Relaxed surfaces of Al2V4O13 (C2/m)

Miller indices refer to the conventional cell with roughly a = 11.6 Å, b = 3.6 Å, c = 10.1 Å, beta = 100.1°. A slab's termination, or an adsorbate's site, needn't be the most stable one. Unless it was free, the lattice is the bulk crystal's, which may come from another functional.

A (001) slab (4 Al, 26 O and 8 V atoms), relaxed in r2SCAN with the first 21 atoms held:
38
Lattice="3.595 0 0 -1.7975 5.8525 0 0 0 34.5641" pbc="T T F"
O 0 2.191 11.548
V 1.798 1.721 11.835
O 0 4.166 13.394
O 1.798 1.721 13.451
V 0 4.13 15.014
O 1.798 3.722 15.329
O 1.798 0 15.352
O 0 2.131 15.375
V 1.798 1.722 15.69
O 1.798 1.687 17.311
O 0 4.131 17.254
V 0 4.132 18.87
O 1.798 3.661 19.157
Al 1.798 1.76 19.263
O 0 2.063 19.434
O 0 5.767 19.351
O 1.798 1.778 21.243
O 0 3.926 21.327
Al 0 2.081 21.415
O 0 0.179 21.521
V 0 5.561 21.808
O 1.798 0.367 7.096
V 1.798 0.313 8.659
O 1.798 5.589 8.946
O 1.798 1.974 9.193
Al 1.798 3.782 9.388
O 0 4.069 9.449
O 1.798 3.81 11.278
O 1.798 0.098 11.37
Al 0 4.112 11.445
O 0 2.218 23.351
O 0 5.528 23.426
V 0 2.116 24.952
O 0 0.173 25.43
O 1.798 1.74 25.39
O 0 3.745 25.544
V 0 5.571 25.787
O 0 5.607 27.348

A (110) slab (6 Al, 39 O and 12 V atoms), relaxed in r2SCAN:
57
Lattice="6.1223 0 0 -1.9233 9.991 0 0 0 24.0172" pbc="T T F"
O 1.478 6.502 7.272
O 3.339 0.253 7.472
O 3.266 4.413 7.74
O 3.238 8.272 7.9
O 5.026 2.249 7.95
Al 3.163 6.29 7.956
O -1.168 6.163 8.077
O 0.645 0.274 8.24
V 3.014 9.874 8.205
V 4.923 3.806 8.425
V 0.446 6.61 8.643
O 0.493 4.267 8.677
V 2.212 0.435 8.855
O 0.359 8.234 8.918
O 2.261 2.069 9.106
Al 2.215 3.985 9.268
O 2.317 6.002 9.501
O 4.338 0.018 9.758
O 4.149 3.786 9.968
O 0.185 6.18 10.653
O 2.094 0.01 10.839
O 1.998 4.045 11.117
Al 1.985 6.032 11.283
O 2.028 7.978 11.485
O 3.931 1.794 11.695
V 1.981 9.592 11.659
O 3.761 5.91 11.757
V 3.918 3.408 11.865
O 3.671 9.889 12.009
V -0.774 6.379 12.152
O -0.617 3.878 12.26
O -0.787 7.994 12.322
V 1.162 0.195 12.358
O 1.115 1.81 12.532
Al 1.159 3.756 12.734
O 1.145 5.742 12.901
O 1.049 9.777 13.178
O 2.959 3.608 13.364
O -1.005 6.002 14.049
O -1.195 9.77 14.259
O 0.826 3.786 14.516
Al 0.929 5.803 14.749
O 0.883 7.719 14.912
O 2.784 1.554 15.099
V 0.931 9.353 15.162
O 2.65 5.521 15.34
V 2.697 3.178 15.374
V 4.343 5.982 15.592
O 2.499 9.514 15.777
V -1.794 9.905 15.812
O 4.311 3.625 15.94
O -0.095 1.516 16.117
Al -0.02 3.498 16.061
O 4.24 7.539 16.067
O -0.122 5.374 16.278
O -0.195 9.535 16.546
O 1.665 3.286 16.745

A (510) slab (12 Al, 78 O and 24 V atoms), relaxed in r2SCAN:
114
Lattice="10.1744 0 0 1.1573 10.6624 0 0 0 27.6719" pbc="T T F"
O 1.332 3.952 6.335
O 3.834 3.722 7.324
V 2.114 4.168 7.677
O 6.915 3.351 8.196
O 1.81 5.85 8.231
V 5.244 3.789 8.424
O 6.296 7.785 8.513
O 1.429 3.086 8.884
O 5.284 5.395 8.862
O 9.692 7.085 8.856
Al 7.986 7.488 9.169
O 7.342 0.909 9.272
V 1.118 6.94 9.472
Al 6.21 9.216 9.518
V 7.56 2.502 9.745
O 4.869 2.831 9.713
O 0.754 0.486 9.787
O 3.415 6.991 9.818
O 7.965 9.119 9.776
O 9.168 2.637 9.865
V 4.965 6.7 10.139
O 1.395 8.63 10.066
O 4.737 0.074 10.281
V 1.195 2.09 10.368
O 7.405 6.36 10.363
O 2.76 1.894 10.759
O 5.407 8.352 10.842
Al 8.129 10.549 10.819
O 1.02 6.143 10.897
Al 4.632 1.695 11.141
O 7.137 3.844 11.124
V 1.335 10.051 11.109
O 9.898 10.334 11.189
O 6.568 1.538 11.433
O 0.848 3.575 11.549
O 5.007 5.738 11.525
O 3.357 9.814 11.653
V 7.568 5.476 11.824
O 0.474 1.216 12.051
O 9.141 5.336 12.101
V 4.925 9.706 12.071
O 7.393 9.604 12.293
O 4.75 3.04 12.403
V 1.101 4.983 12.467
O 4.159 0.712 12.655
Al 6.745 2.852 12.694
O 2.727 5.031 12.665
O 1.249 9.215 12.872
O 8.584 2.612 13.033
Al 4.6 4.753 13.046
O 7.173 6.884 13.044
V 10.171 2.326 13.392
O 6.571 4.557 13.379
O 5.038 8.799 13.481
O 2.214 2.202 13.737
O 10.879 6.548 13.704
V 7.544 8.601 13.672
O 9.118 8.46 13.935
V 3.787 2.061 14
O 0.453 4.115 13.967
O 6.294 1.864 14.191
O 4.761 6.105 14.293
V 1.161 8.336 14.28
O 4.159 3.778 14.628
Al 6.732 5.909 14.626
O 2.748 8.05 14.639
O 10.083 1.447 14.8
O 8.604 5.632 15.006
Al 4.587 7.811 14.978
O 7.173 9.95 15.017
V 10.23 5.68 15.205
O 6.582 7.623 15.269
O 3.938 1.059 15.379
V 6.406 0.956 15.601
O 2.191 5.326 15.571
O 10.858 9.447 15.621
V 3.764 5.186 15.848
O 7.975 0.849 16.019
O 6.325 4.924 16.147
O 10.483 7.087 16.123
O 4.764 9.124 16.239
O 1.434 0.329 16.483
O 4.194 6.819 16.548
Al 6.7 8.967 16.531
V 9.996 0.611 16.562
O 5.925 2.31 16.83
O 10.311 4.52 16.775
Al 3.203 0.113 16.853
O 8.572 8.768 16.913
O 3.927 4.303 17.309
V 10.136 8.573 17.303
O 6.595 10.589 17.391
V 6.367 3.963 17.533
O 9.937 2.032 17.605
O 2.164 8.026 17.806
O 3.367 1.544 17.896
O 7.917 3.671 17.854
V 3.772 8.16 17.927
O 10.578 10.177 17.885
O 6.462 7.831 17.959
Al 5.121 1.446 18.154
V 10.214 3.723 18.2
O 3.99 9.753 18.4
Al 3.346 3.175 18.503
O 1.64 3.578 18.816
O 6.047 5.267 18.81
O 9.903 7.576 18.788
O 5.036 2.878 19.158
V 6.088 6.873 19.248
O 9.522 4.812 19.441
O 4.416 7.312 19.476
V 9.218 6.494 19.994
O 7.498 6.941 20.347
O 10 6.711 21.337

A (51-2) slab (12 Al, 78 O and 24 V atoms), relaxed in r2SCAN:
114
Lattice="10.7251 0 0 3.602 10.2214 0 0 0 28.2874" pbc="T T F"
O 8.852 3.513 6.927
O 11.22 2.537 7.776
V 10.169 3.681 8.027
O 8.079 0.974 8.071
Al 7.732 2.709 8.057
O 11.864 8.541 8.066
O 10.995 5.234 8.344
O 6.236 3.3 8.567
O 3.497 9.825 8.588
V 12.272 9.808 8.887
O 8.204 9.502 9.103
O 2.848 5.871 9.235
O 8.986 3.24 9.393
V 12.039 5.397 9.757
Al 5.441 3.116 10.058
O 4.534 7.636 10.115
V 4.021 9.238 10.094
O 10.858 9.771 10.25
O 5.261 1.417 10.341
O 8.264 5.712 10.343
O 1.463 3.848 10.372
V 8.93 9.93 10.42
Al 4 6.007 10.731
O 13.153 9.326 10.686
O 4.182 4.082 10.882
O 10.904 6.221 10.953
V 8.339 3.295 11.104
O 5.083 10.212 11.113
O 9.03 8.134 11.171
O 8.407 1.705 11.401
O 6.608 3.677 11.361
V 9.07 6.499 11.491
O 2.512 5.87 11.651
Al 2.513 3.946 11.914
V 11.65 9.791 11.986
O 7.706 10.123 12.042
O 2.552 2.073 12.186
O 9.286 4.081 12.235
O 5.201 6.034 12.155
V 2.512 0.462 12.503
O 11.695 8.233 12.473
Al 11.827 6.37 12.637
O 6.625 0.141 12.676
V 5.282 3.839 12.895
O 7.787 6.521 12.885
O 5.908 8.429 13.005
O 9.41 0.163 13.091
O 11.897 4.336 13.097
O 5.273 2.26 13.191
O 10.171 6.232 13.341
O 3.582 4.203 13.441
V 6.049 6.883 13.402
Al 10.217 4.333 13.826
V 5.182 0.018 13.895
O 1.216 0.426 13.961
O 10.149 2.448 14.116
O 6.251 4.535 14.072
O 12.776 6.546 14.216
O 8.878 8.632 14.171
O 3.484 0.433 14.327
V 10.243 0.841 14.393
Al 8.81 6.748 14.461
O 4.72 6.877 14.847
V 2.253 4.197 14.885
O 8.856 4.848 14.946
O 13.754 8.82 15.097
O 6.015 0.695 15.196
O 7.13 6.745 15.191
O 2.394 2.651 15.282
O 11.24 4.56 15.402
V 3.02 7.242 15.392
O 8.8 0.718 15.611
Al 7.2 4.711 15.65
V 2.188 0.397 15.784
O 7.332 2.847 15.814
O 3.1 5.046 16.133
O 9.74 6.999 16.052
O 5.75 9.007 16.101
O 0.596 0.957 16.245
V 7.377 1.29 16.301
Al 5.788 7.134 16.374
O 5.79 5.21 16.636
V 9.957 4.582 16.797
O 12.419 7.403 16.926
O 10.62 9.375 16.886
O 9.997 2.946 17.116
O 3.219 0.868 17.175
V 10.688 7.785 17.183
O 8.123 4.859 17.334
O 4.12 6.998 17.405
O 5.874 1.754 17.602
Al 4.301 5.073 17.557
V 10.097 1.15 17.867
O 10.763 5.368 17.945
O 6.839 7.233 17.916
O 13.766 9.663 17.946
O 8.169 1.309 18.038
V 4.281 1.842 18.193
O 3.768 3.445 18.172
Al 2.861 7.964 18.229
V 6.987 5.683 18.53
O 10.041 7.84 18.894
O 5.454 5.209 19.052
O 10.823 1.578 19.185
V 6.755 1.273 19.401
O 4.804 1.255 19.7
O 12.791 7.781 19.72
O 8.032 5.847 19.943
O 7.163 2.539 20.222
Al 11.295 8.371 20.231
O 10.948 10.106 20.217
V 8.858 7.399 20.261
O 7.807 8.543 20.512
O 10.175 7.568 21.36

A (111) slab (8 Al, 52 O and 16 V atoms), relaxed in r2SCAN with the first 30 atoms held:
76
Lattice="6.1223 0 0 -0.8678 10.7559 0 0 0 28.2556" pbc="T T F"
O 0.446 4.361 11.697
O 4.808 6.395 11.936
Al 2.21 4.076 12.167
O 3.114 8.482 12.217
O 1.169 10.543 12.405
O 4.028 3.769 12.645
V 0.249 6.662 12.561
V 3.08 9.988 12.814
O 2.227 5.911 12.913
O 0.25 8.16 13.167
O 4.727 10.113 13.41
O 3.949 1.309 13.653
O 1.972 3.559 13.907
V 0.251 10.237 14.005
O 0.171 5.701 14.175
V 3.95 2.807 14.258
O 2.162 9.682 14.414
O 1.085 0.987 14.602
Al 1.989 5.393 14.653
O 5.513 3.074 14.884
O 3.753 5.109 15.123
Al 1.154 2.79 15.353
O 2.059 7.195 15.404
O 0.114 9.257 15.592
V 5.316 5.375 15.748
O 2.972 2.482 15.831
V 2.025 8.702 16.001
O 1.172 4.624 16.1
O 5.317 6.873 16.353
O 3.671 8.826 16.596
O -0.027 4.911 6.728
O 4.184 6.481 7.657
V -0.151 5.787 8.023
O 2.419 8.489 7.955
Al 4.159 8.149 8.43
O -0.151 7.82 8.504
O 1.546 5.865 8.588
O 4.288 9.989 8.846
Al 3.292 5.677 9.04
O 3.258 1.119 9.212
O 5.026 4.914 9.344
V 1.441 8.098 9.298
V 4.833 0.615 9.724
O 3.386 7.364 9.874
O 0.611 0.866 9.992
O 1.297 9.55 10.047
O 5.017 2.582 10.45
V 2.109 0.801 10.695
O 3.047 4.893 10.698
O 1.225 7.032 11.003
V 4.996 4.089 11.077
O 4.279 0.136 11.24
O 2.212 2.285 11.406
Al 3.025 6.73 11.532
O 2.973 0.034 16.861
O 0.909 2.298 17.07
V 5.284 8.926 17.338
O 5.168 4.452 17.406
V 2.815 1.474 17.556
O 1.112 8.417 17.674
Al 1.078 4.042 17.872
O 5.207 10.482 17.917
O 4.45 1.843 18.357
O 2.806 3.695 18.411
Al 0.133 1.47 18.455
O 1.091 5.736 18.509
O 4.989 8 18.719
V 4.489 3.789 18.798
O 1.855 1.109 18.94
V 1.249 7.26 19.104
O 0.07 3.165 19.262
O 2.816 7.392 19.653
O 4.466 5.11 20.008
V 4.556 6.853 20.333
O 0.236 7.225 20.531
O 4.154 7.117 21.821

A (100) slab (4 Al, 26 O and 8 V atoms), relaxed in r2SCAN with the first 14 atoms held:
38
Lattice="3.595 0 0 0 10.1744 0 0 0 25.3268" pbc="T T F"
Al 1.798 3.486 10.519
O 0 9.776 10.924
O 1.798 1.586 10.976
V 1.798 10.165 11.262
O 0 6.012 11.621
O 1.798 7.97 11.705
V 1.798 6.386 12.026
O 1.798 3.937 12.31
O 1.798 0 13.017
O 1.798 6.238 13.724
V 1.798 3.788 14.008
O 1.798 2.204 14.328
O 0 4.163 14.412
V 1.798 0.009 14.772
O 0 2.661 6.589
O 0 9.344 7.464
O 0 4.886 8.015
V 0 3.205 8.069
O 1.798 2.874 8.695
V 0 8.95 8.989
O 0 7.29 9.14
O 1.798 9.471 9.441
Al 0 5.572 9.735
O 1.798 5.417 10.153
O 0 3.632 10.311
O 1.798 8.578 15.038
O 0 0.432 15.128
Al 1.798 6.704 15.555
O 1.798 4.73 16.106
O 0 6.492 16.072
Al 0 4.507 16.194
O 1.798 0.832 16.632
V 0 1.099 16.87
O 0 2.785 17.096
O 1.798 7.648 17.291
V 0 7.963 17.789
O 0 9.753 17.92
O 0 7.42 19.252
